Relaxed surfaces of BaSrMg2Ta2N6 (Amm2)

Miller indices refer to the conventional cell with roughly a = 5.7 Å, b = 5.7 Å, c = 10.6 Å. A slab's termination, or an adsorbate's site, needn't be the most stable one. Unless it was free, the lattice is the bulk crystal's, which may come from another functional.

A (111) slab (3 Ba, 6 Mg, 18 N, 3 Sr and 6 Ta atoms), relaxed in r2SCAN with the first 14 atoms held:
36
Lattice="6.0538 0 0 2.6791 7.569 0 0 0 26.9971" pbc="T T F"
Ba 5.643 0.092 11.581
Sr 7.175 3.808 11.658
N 4.068 4.936 12.518
N 2.675 1.086 12.592
Mg 3.987 2.793 12.8
Ta 5.269 6.598 12.777
N 6.948 6.004 13.446
N 5.856 2.132 13.545
Ta 1.481 1.538 14.214
Mg 2.76 5.344 14.19
N 4.068 7.053 14.397
N 2.675 3.202 14.471
Ba 5.643 4.323 15.339
Sr 4.496 0.47 15.416
Sr 3.456 7.255 8.269
N 4.441 0.627 8.638
N 5.293 4.413 8.796
Ta 5.251 2.397 9.13
Mg 6.62 6.072 9.141
N 0.9 1.794 9.723
N 2.438 5.494 9.859
Mg 2.782 1.168 10.369
Ta 4.137 4.881 10.426
N 4.208 2.765 10.724
N 5.26 6.592 10.663
N 1.425 1.563 16.302
N 2.665 5.349 16.278
Ta 2.61 3.205 16.564
Mg 4.042 7 16.607
N 4.265 2.484 17.144
N 5.989 6.47 17.225
Mg 6.172 2.018 17.848
Ta 7.662 5.771 17.838
N 1.446 3.74 18.169
N 8.544 7.46 18.415
Ba 3.222 0.857 18.988

A (113) slab (4 Ba, 8 Mg, 24 N, 4 Sr and 8 Ta atoms), relaxed in r2SCAN with the first 22 atoms held:
48
Lattice="8.0292 0 0 1.9691 8.0499 0 0 0 26.2468" pbc="T T F"
N 2.072 0.51 11.149
N 6.008 0.57 11.096
Ta 4.04 0.959 11.595
Mg 8.055 1.003 11.645
Ba 2.02 3.749 11.716
Sr 6.035 3.894 11.879
Mg 8.029 6.628 11.936
Ta 4.015 6.674 11.987
N 5.982 7.118 12.428
N 2.047 7.059 12.481
N 4.04 2.222 13.018
N 8.055 2.408 13.228
N 3.988 5.616 13.76
N 8.082 5.557 13.813
Ta 2.02 6.006 14.259
Mg 6.035 6.05 14.309
Ba 6.06 0.746 14.38
Sr 2.045 0.891 14.543
Mg 4.04 3.625 14.6
Ta 8.055 3.671 14.652
N 1.993 4.115 15.093
N 6.087 4.056 15.145
N 6.204 0.039 8.215
N 6.111 3.608 8.487
N 1.928 3.878 8.603
Ba 6.09 6.644 8.866
Mg 4.035 3.821 8.971
Ta 8.009 3.823 9.045
Sr 1.845 6.499 9.214
Ta 6.044 1.518 9.294
Mg 2.019 1.805 9.397
N 4.045 1.873 9.717
N 8.022 2.13 9.927
N 7.928 5.248 10.352
N 4.051 5.4 10.551
N 2.001 7.254 15.714
N 6.016 7.46 15.898
N 4.071 2.57 16.388
N 8.048 2.635 16.433
Mg 2.013 2.834 16.849
Ta 6.118 3.097 16.946
Sr 7.857 6.176 17.11
Ta 4.04 0.841 17.215
Mg 8.064 0.761 17.279
Ba 4.098 6.062 17.276
N 2.116 0.811 17.701
N 5.973 0.939 17.715
N 6.135 4.565 18.04

A (011) slab (3 Ba, 6 Mg, 18 N, 3 Sr and 6 Ta atoms), relaxed in r2SCAN with the first 14 atoms held:
36
Lattice="5.6595 0 0 0 6.0538 0 0 0 30.2236" pbc="T T F"
Mg 0 3.294 12.272
Mg 2.83 2.066 12.926
Ba 0 0.411 13.808
N 2.83 0.198 13.922
N 1.415 3.379 13.904
N 4.244 3.379 13.904
Ta 2.83 4.573 14.817
Ta 0 3.464 15.408
N 0 1.785 16.303
N 1.415 4.665 16.317
N 4.244 4.665 16.317
Sr 2.83 1.558 16.424
Mg 0 5.973 17.298
Mg 2.83 4.746 17.952
Mg 2.83 5.512 8.283
Ba 0 3.785 8.818
N 2.83 3.636 8.931
N 1.422 0.634 8.962
N 4.237 0.634 8.962
Ta 2.83 1.914 9.793
Ta 0 0.759 10.371
N 1.412 2.042 11.268
N 4.247 2.042 11.268
N 0 5.134 11.278
Sr 2.83 4.899 11.45
N 2.83 2.794 18.766
Ba 0 3.156 18.82
N 1.419 5.885 19.069
N 4.24 5.885 19.069
Ta 2.83 1.214 19.835
Ta 0 0.145 20.523
Sr 2.83 4.142 21.126
N 1.394 1.571 21.175
N 4.265 1.571 21.175
N 0 4.574 21.53
Mg 0 2.664 22.032

A (211) slab (5 Ba, 10 Mg, 30 N, 5 Sr and 10 Ta atoms), relaxed in r2SCAN with the first 22 atoms held:
60
Lattice="6.0538 0 0 -0.6956 11.5356 0 0 0 27.8079" pbc="T T F"
N 0.198 11.085 12.023
N 5.354 2.334 12.079
Sr 3.8 5.212 12.082
N 1.98 8.102 12.078
Mg 2.064 10.218 12.511
Mg 0.613 3.88 12.832
N 4.068 0.231 13.263
N 2.481 3.012 13.32
N 0.693 5.999 13.262
Ba 4.947 8.879 13.264
Ta 4.16 2.233 13.759
Ta 1.894 7.485 14.049
Sr 1.121 0.832 14.548
N 5.354 3.722 14.544
N 3.573 6.706 14.488
N 1.98 9.49 14.544
Mg 5.439 5.839 14.976
Mg 3.292 11.036 15.297
N 4.068 1.619 15.728
Ba 2.268 4.5 15.73
N 0.693 7.387 15.729
N 5.16 10.169 15.786
Mg 0.959 1.339 8.08
Ba 4.885 6.498 8.281
N 0.911 3.342 8.362
N 1.71 11.521 8.43
N 4.148 9.183 8.481
Ta 3.463 10.924 8.938
Ta 1.929 4.717 9.275
N 1.728 6.747 9.399
N 5.498 0.816 9.505
Sr 0.383 9.694 9.577
N 3.732 4.237 9.67
Mg 5.445 3.116 9.814
Mg 3.307 8.31 10.319
Ba 2.351 1.747 10.811
N 3.238 10.483 10.837
N 5.096 7.299 10.896
N 0.994 4.591 10.959
Ta 0.796 6.653 11.282
Ta 5.297 0.375 11.587
Ta 0.753 9.341 16.224
Ta 5.273 3.028 16.521
N 0.943 2.308 16.932
N 5.284 5.102 16.887
Sr 3.784 8.131 16.927
N 2.181 10.656 16.993
Mg 2.739 1.3 17.515
Mg 0.732 6.662 17.996
N 2.489 5.617 18.207
N 0.498 8.845 18.304
N 4.263 3.002 18.372
Ta 4.282 5.026 18.538
Ba 5.623 0.162 18.65
Ta 1.917 10.177 18.878
Sr 1.342 3.539 19.246
N 2.109 0.43 19.386
N 3.614 9.424 19.352
N 5.432 6.174 19.575
Mg 5.108 8.159 19.748
